Relaxed structures from a DFT study of N(CH3)3 adsorbed on Rh(111) precovered with 9.9 AlCl per nm²

They can include metastable forms and reference structures, such as a clean host or a free molecule. Learned potentials proposed many of the starting structures, and made any amorphous part.

A slab (Al10C3Cl10H9NRh64), relaxed in rev-vdW-DF2 with the first 32 atoms held:
97
Lattice="10.7803 0 0 -5.3901 9.336 0 0 0 27.5" pbc="T T F"
Rh 0 1.556 6
Rh 2.695 1.556 6
Rh 5.39 1.556 6
Rh 8.085 1.556 6
Rh -1.347 3.89 6
Rh 1.347 3.89 6
Rh 4.043 3.89 6
Rh 6.738 3.89 6
Rh -2.695 6.224 6
Rh 0 6.224 6
Rh 2.695 6.224 6
Rh 5.39 6.224 6
Rh -4.043 8.558 6
Rh -1.348 8.558 6
Rh 1.348 8.558 6
Rh 4.043 8.558 6
Rh 1.347 0.778 8.2
Rh 4.043 0.778 8.2
Rh 6.738 0.778 8.2
Rh 9.433 0.778 8.2
Rh 0 3.112 8.2
Rh 2.695 3.112 8.2
Rh 5.39 3.112 8.2
Rh 8.085 3.112 8.2
Rh -1.347 5.446 8.2
Rh 1.347 5.446 8.2
Rh 4.043 5.446 8.2
Rh 6.738 5.446 8.2
Rh -2.695 7.78 8.2
Rh 0 7.78 8.2
Rh 2.695 7.78 8.2
Rh 5.39 7.78 8.2
Rh 9.421 2.34 10.343
Rh 2.693 0.007 10.411
Rh 5.374 0.005 10.396
Rh 1.35 2.326 10.383
Rh 4.035 2.332 10.414
Rh 6.73 2.336 10.357
Rh -0.009 4.671 10.36
Rh 2.701 4.668 10.366
Rh 5.387 4.689 10.389
Rh 8.081 4.662 10.375
Rh -1.347 7.01 10.378
Rh 1.362 7.012 10.372
Rh 4.048 7.006 10.423
Rh 6.736 6.996 10.382
Rh 2.697 9.321 10.395
Rh 5.374 9.334 10.381
Rh -0.046 1.594 12.504
Rh 8.067 1.581 12.541
Rh -2.653 6.198 12.532
Rh 5.396 1.564 12.579
Rh 1.331 3.898 12.556
Rh 4.036 3.913 12.621
Rh 6.726 3.867 12.585
Rh 0.01 6.232 12.577
Rh 2.663 6.213 12.568
Rh -4.052 8.58 12.56
Rh 1.299 8.552 12.636
Rh -1.357 3.878 12.664
Rh -1.369 8.539 12.738
Rh 5.424 6.22 12.806
Rh 4.061 8.595 12.834
Rh 2.63 1.556 12.902
Al 7.913 0.133 14.502
Al 0.809 0.618 14.51
Al 8.074 3.113 14.528
Al 2.666 3.371 14.535
Al -0.004 4.682 14.508
Al -3.644 7.147 14.458
Al 4.23 0.915 14.586
Al 5.463 4.486 14.618
Al 3.8 6.906 14.574
Al -0.009 7.604 14.63
Cl 2.053 7.676 16.118
Cl 4.436 2.784 16.152
Cl 7.243 4.502 16.166
Cl -0.847 6.046 16.156
Cl 7.832 1.511 16.257
Cl 1.532 4.167 16.268
Cl 4.468 5.868 16.434
Cl -0.667 9.12 16.436
Cl 0.257 1.24 16.485
Cl -3.648 7.778 16.5
H 7.438 3.057 19.038
H 0.281 3.347 19.035
N -1.614 4.251 18.972
H 0.293 5.133 19.025
H 7.451 5.466 19.03
H -1.781 6.347 19.025
H 8.982 2.16 19.055
C 8.468 3.059 19.426
C -0.228 4.245 19.415
C -2.298 5.457 19.413
H 8.418 2.996 20.538
H -0.139 4.253 20.526
H -2.339 5.536 20.524

A slab (Al10C3Cl10H9NRh64), relaxed in rev-vdW-DF2 with the first 32 atoms held:
97
Lattice="10.7803 0 0 -5.3901 9.336 0 0 0 27.5" pbc="T T F"
Rh 0 1.556 6
Rh 2.695 1.556 6
Rh 5.39 1.556 6
Rh 8.085 1.556 6
Rh -1.347 3.89 6
Rh 1.347 3.89 6
Rh 4.043 3.89 6
Rh 6.738 3.89 6
Rh -2.695 6.224 6
Rh 0 6.224 6
Rh 2.695 6.224 6
Rh 5.39 6.224 6
Rh -4.043 8.558 6
Rh -1.348 8.558 6
Rh 1.348 8.558 6
Rh 4.043 8.558 6
Rh 1.347 0.778 8.2
Rh 4.043 0.778 8.2
Rh 6.738 0.778 8.2
Rh 9.433 0.778 8.2
Rh 0 3.112 8.2
Rh 2.695 3.112 8.2
Rh 5.39 3.112 8.2
Rh 8.085 3.112 8.2
Rh -1.347 5.446 8.2
Rh 1.347 5.446 8.2
Rh 4.043 5.446 8.2
Rh 6.738 5.446 8.2
Rh -2.695 7.78 8.2
Rh 0 7.78 8.2
Rh 2.695 7.78 8.2
Rh 5.39 7.78 8.2
Rh 9.421 2.34 10.343
Rh 2.693 0.007 10.412
Rh 5.374 0.005 10.396
Rh 1.35 2.326 10.383
Rh 4.035 2.332 10.414
Rh 6.73 2.336 10.356
Rh -0.009 4.67 10.36
Rh 2.7 4.668 10.366
Rh 5.387 4.689 10.389
Rh 8.082 4.662 10.374
Rh -1.347 7.01 10.378
Rh 1.361 7.011 10.372
Rh 4.047 7.006 10.423
Rh 6.736 6.996 10.383
Rh 2.697 9.321 10.395
Rh 5.375 9.334 10.381
Rh -0.046 1.594 12.503
Rh 8.067 1.58 12.54
Rh -2.653 6.198 12.533
Rh 5.396 1.563 12.579
Rh 1.331 3.898 12.556
Rh 4.036 3.913 12.621
Rh 6.726 3.867 12.584
Rh 0.01 6.232 12.578
Rh 2.663 6.212 12.567
Rh -4.052 8.579 12.56
Rh 1.299 8.552 12.635
Rh -1.357 3.878 12.664
Rh -1.368 8.539 12.737
Rh 5.424 6.22 12.806
Rh 4.061 8.595 12.834
Rh 2.63 1.556 12.9
Al 7.912 0.132 14.502
Al 0.808 0.618 14.509
Al 8.073 3.111 14.527
Al 2.666 3.369 14.534
Al -0.004 4.679 14.509
Al -3.646 7.146 14.46
Al 4.229 0.914 14.586
Al 5.463 4.485 14.617
Al 3.8 6.905 14.574
Al -0.009 7.602 14.631
Cl 2.051 7.672 16.117
Cl 4.433 2.781 16.152
Cl 7.239 4.497 16.165
Cl -0.848 6.04 16.159
Cl 7.834 1.508 16.257
Cl 1.531 4.161 16.268
Cl 4.465 5.865 16.433
Cl -0.669 9.116 16.434
Cl 0.261 1.231 16.486
Cl -3.646 7.768 16.504
H 0.207 3.232 19.016
N -1.671 4.173 18.972
H 0.253 5.016 19.006
H 7.419 5.422 19.043
H -1.795 6.271 19.016
H 8.885 2.087 19.075
H 7.359 3.013 19.058
C 8.391 2.998 19.441
C -0.281 4.139 19.401
C -2.326 5.395 19.415
H -0.181 4.145 20.511
H -2.353 5.48 20.525
H 8.346 2.946 20.553

A slab (Al10C3Cl10H9NRh64), relaxed in rev-vdW-DF2 with the first 32 atoms held:
97
Lattice="10.7803 0 0 -5.3901 9.336 0 0 0 27.5" pbc="T T F"
Rh 0 1.556 6
Rh 2.695 1.556 6
Rh 5.39 1.556 6
Rh 8.085 1.556 6
Rh -1.347 3.89 6
Rh 1.347 3.89 6
Rh 4.043 3.89 6
Rh 6.738 3.89 6
Rh -2.695 6.224 6
Rh 0 6.224 6
Rh 2.695 6.224 6
Rh 5.39 6.224 6
Rh -4.043 8.558 6
Rh -1.348 8.558 6
Rh 1.348 8.558 6
Rh 4.043 8.558 6
Rh 1.347 0.778 8.2
Rh 4.043 0.778 8.2
Rh 6.738 0.778 8.2
Rh 9.433 0.778 8.2
Rh 0 3.112 8.2
Rh 2.695 3.112 8.2
Rh 5.39 3.112 8.2
Rh 8.085 3.112 8.2
Rh -1.347 5.446 8.2
Rh 1.347 5.446 8.2
Rh 4.043 5.446 8.2
Rh 6.738 5.446 8.2
Rh -2.695 7.78 8.2
Rh 0 7.78 8.2
Rh 2.695 7.78 8.2
Rh 5.39 7.78 8.2
Rh 9.421 2.341 10.343
Rh 2.694 0.007 10.412
Rh 5.373 0.006 10.395
Rh 1.35 2.327 10.383
Rh 4.035 2.332 10.414
Rh 6.729 2.337 10.358
Rh -0.009 4.67 10.362
Rh 2.701 4.667 10.365
Rh 5.386 4.688 10.389
Rh 8.081 4.662 10.376
Rh -1.347 7.01 10.379
Rh 1.36 7.012 10.371
Rh 4.048 7.006 10.421
Rh 6.738 6.996 10.381
Rh 2.697 9.322 10.393
Rh 5.375 9.335 10.38
Rh -0.046 1.596 12.503
Rh 8.067 1.582 12.54
Rh -2.652 6.197 12.532
Rh 5.395 1.563 12.579
Rh 1.332 3.898 12.56
Rh 4.035 3.913 12.623
Rh 6.724 3.869 12.591
Rh 0.01 6.232 12.583
Rh 2.663 6.212 12.561
Rh -4.051 8.581 12.559
Rh 1.3 8.554 12.628
Rh -1.358 3.878 12.668
Rh -1.366 8.536 12.744
Rh 5.426 6.221 12.798
Rh 4.062 8.597 12.824
Rh 2.632 1.556 12.902
Al 7.918 0.131 14.496
Al 0.807 0.62 14.507
Al 8.065 3.108 14.528
Al 2.666 3.365 14.54
Al -0.003 4.679 14.511
Al -3.639 7.153 14.456
Al 4.231 0.909 14.589
Al 5.457 4.491 14.621
Al 3.8 6.911 14.562
Al 0.014 7.598 14.636
Cl 2.039 7.652 16.092
Cl 4.431 2.766 16.155
Cl 7.246 4.477 16.191
Cl -0.846 6.027 16.175
Cl 7.841 1.494 16.261
Cl 1.529 4.148 16.281
Cl 4.468 5.846 16.399
Cl -0.666 9.104 16.436
Cl 0.271 1.207 16.495
Cl -3.642 7.743 16.507
H 1.919 9.01 18.93
H 8.927 0.429 18.985
H 1.713 6.617 19.043
N 3.532 7.668 19.041
H 5.493 8.405 19.138
H 3.175 5.603 19.18
H 5.349 6.631 19.226
C 2.922 8.943 19.379
C 2.716 6.553 19.492
C 4.892 7.579 19.546
H 2.815 9.084 20.48
H 2.598 6.533 20.6
H 4.936 7.629 20.658

A slab (Al10C3Cl10H9NRh64), relaxed in rev-vdW-DF2 with the first 32 atoms held:
97
Lattice="10.7803 0 0 -5.3901 9.336 0 0 0 27.5" pbc="T T F"
Rh 0 1.556 6
Rh 2.695 1.556 6
Rh 5.39 1.556 6
Rh 8.085 1.556 6
Rh -1.347 3.89 6
Rh 1.347 3.89 6
Rh 4.043 3.89 6
Rh 6.738 3.89 6
Rh -2.695 6.224 6
Rh 0 6.224 6
Rh 2.695 6.224 6
Rh 5.39 6.224 6
Rh -4.043 8.558 6
Rh -1.348 8.558 6
Rh 1.348 8.558 6
Rh 4.043 8.558 6
Rh 1.347 0.778 8.2
Rh 4.043 0.778 8.2
Rh 6.738 0.778 8.2
Rh 9.433 0.778 8.2
Rh 0 3.112 8.2
Rh 2.695 3.112 8.2
Rh 5.39 3.112 8.2
Rh 8.085 3.112 8.2
Rh -1.347 5.446 8.2
Rh 1.347 5.446 8.2
Rh 4.043 5.446 8.2
Rh 6.738 5.446 8.2
Rh -2.695 7.78 8.2
Rh 0 7.78 8.2
Rh 2.695 7.78 8.2
Rh 5.39 7.78 8.2
Rh 9.42 2.341 10.344
Rh 2.693 0.007 10.412
Rh 5.372 0.006 10.394
Rh 1.35 2.327 10.383
Rh 4.035 2.332 10.414
Rh 6.73 2.337 10.358
Rh -0.009 4.67 10.362
Rh 2.701 4.666 10.365
Rh 5.387 4.688 10.389
Rh 8.082 4.662 10.377
Rh -1.348 7.009 10.38
Rh 1.36 7.012 10.37
Rh 4.048 7.005 10.42
Rh 6.738 6.997 10.382
Rh 2.697 9.321 10.393
Rh 5.376 9.335 10.38
Rh -0.047 1.595 12.503
Rh 8.066 1.58 12.544
Rh -2.653 6.199 12.537
Rh 5.396 1.563 12.58
Rh 1.332 3.898 12.56
Rh 4.037 3.914 12.624
Rh 6.727 3.869 12.592
Rh 0.01 6.232 12.582
Rh 2.661 6.211 12.557
Rh -4.051 8.582 12.563
Rh 1.298 8.553 12.625
Rh -1.358 3.878 12.668
Rh -1.367 8.538 12.742
Rh 5.428 6.222 12.795
Rh 4.06 8.595 12.819
Rh 2.635 1.558 12.896
Al 7.916 0.124 14.497
Al 0.821 0.634 14.504
Al 8.071 3.097 14.53
Al 2.667 3.368 14.541
Al -0.002 4.679 14.511
Al -3.645 7.157 14.462
Al 4.231 0.911 14.589
Al 5.462 4.49 14.619
Al 3.799 6.905 14.555
Al 0.002 7.596 14.634
Cl 2.045 7.649 16.083
Cl 4.418 2.752 16.158
Cl 7.24 4.448 16.197
Cl -0.855 6.022 16.172
Cl 7.881 1.472 16.277
Cl 1.53 4.162 16.278
Cl 4.459 5.828 16.39
Cl -0.667 9.094 16.431
Cl 0.319 1.202 16.503
Cl -3.647 7.709 16.527
H 3.615 8.83 18.746
H 4.888 7.599 18.937
H 1.311 8.22 18.965
N 2.921 6.881 19.107
H 0.858 6.521 19.267
C 3.907 7.93 19.308
H 4.294 5.319 19.384
H 2.577 4.851 19.515
C 1.591 7.305 19.508
C 3.308 5.639 19.752
H 4.016 8.212 20.381
H 1.524 7.521 20.6
H 3.369 5.735 20.861

A slab (Al10C3Cl10H9NRh64), relaxed in rev-vdW-DF2 with the first 32 atoms held:
97
Lattice="10.7803 0 0 -5.3901 9.336 0 0 0 27.5" pbc="T T F"
Rh 0 1.556 6
Rh 2.695 1.556 6
Rh 5.39 1.556 6
Rh 8.085 1.556 6
Rh -1.347 3.89 6
Rh 1.347 3.89 6
Rh 4.043 3.89 6
Rh 6.738 3.89 6
Rh -2.695 6.224 6
Rh 0 6.224 6
Rh 2.695 6.224 6
Rh 5.39 6.224 6
Rh -4.043 8.558 6
Rh -1.348 8.558 6
Rh 1.348 8.558 6
Rh 4.043 8.558 6
Rh 1.347 0.778 8.2
Rh 4.043 0.778 8.2
Rh 6.738 0.778 8.2
Rh 9.433 0.778 8.2
Rh 0 3.112 8.2
Rh 2.695 3.112 8.2
Rh 5.39 3.112 8.2
Rh 8.085 3.112 8.2
Rh -1.347 5.446 8.2
Rh 1.347 5.446 8.2
Rh 4.043 5.446 8.2
Rh 6.738 5.446 8.2
Rh -2.695 7.78 8.2
Rh 0 7.78 8.2
Rh 2.695 7.78 8.2
Rh 5.39 7.78 8.2
Rh 9.42 2.34 10.344
Rh 2.693 0.007 10.412
Rh 5.373 0.006 10.395
Rh 1.349 2.326 10.383
Rh 4.035 2.332 10.414
Rh 6.73 2.337 10.358
Rh -0.009 4.67 10.362
Rh 2.701 4.667 10.364
Rh 5.387 4.688 10.389
Rh 8.082 4.662 10.377
Rh -1.348 7.009 10.379
Rh 1.36 7.012 10.37
Rh 4.048 7.005 10.42
Rh 6.738 6.996 10.382
Rh 2.697 9.321 10.394
Rh 5.375 9.335 10.381
Rh -0.047 1.595 12.504
Rh 8.066 1.579 12.544
Rh -2.653 6.199 12.536
Rh 5.396 1.563 12.58
Rh 1.332 3.898 12.557
Rh 4.036 3.914 12.624
Rh 6.727 3.868 12.591
Rh 0.01 6.232 12.581
Rh 2.661 6.211 12.558
Rh -4.052 8.582 12.562
Rh 1.299 8.553 12.628
Rh -1.358 3.877 12.667
Rh -1.367 8.539 12.741
Rh 5.427 6.221 12.796
Rh 4.061 8.595 12.82
Rh 2.634 1.558 12.896
Al 7.917 0.124 14.5
Al 0.823 0.633 14.506
Al 8.072 3.098 14.53
Al 2.666 3.368 14.539
Al -0.002 4.68 14.509
Al -3.647 7.156 14.461
Al 4.231 0.912 14.588
Al 5.462 4.489 14.618
Al 3.798 6.905 14.557
Al 0 7.599 14.632
Cl 2.051 7.655 16.091
Cl 4.413 2.757 16.16
Cl 7.239 4.452 16.196
Cl -0.861 6.027 16.164
Cl 7.886 1.479 16.276
Cl 1.531 4.177 16.269
Cl 4.463 5.832 16.393
Cl -0.664 9.098 16.431
Cl 0.325 1.217 16.502
Cl -3.651 7.721 16.521
H 0.798 7.52 18.96
H 3.021 8.423 18.952
H 0.551 5.76 19.104
N 2.557 6.379 19.078
H 4.427 7.337 19.09
H 2.442 4.294 19.288
H 4.095 4.965 19.287
C 1.169 6.604 19.444
C 3.397 7.509 19.436
C 3.063 5.135 19.631
H 1.03 6.716 20.544
H 3.426 7.689 20.536
H 3.066 5.132 20.745
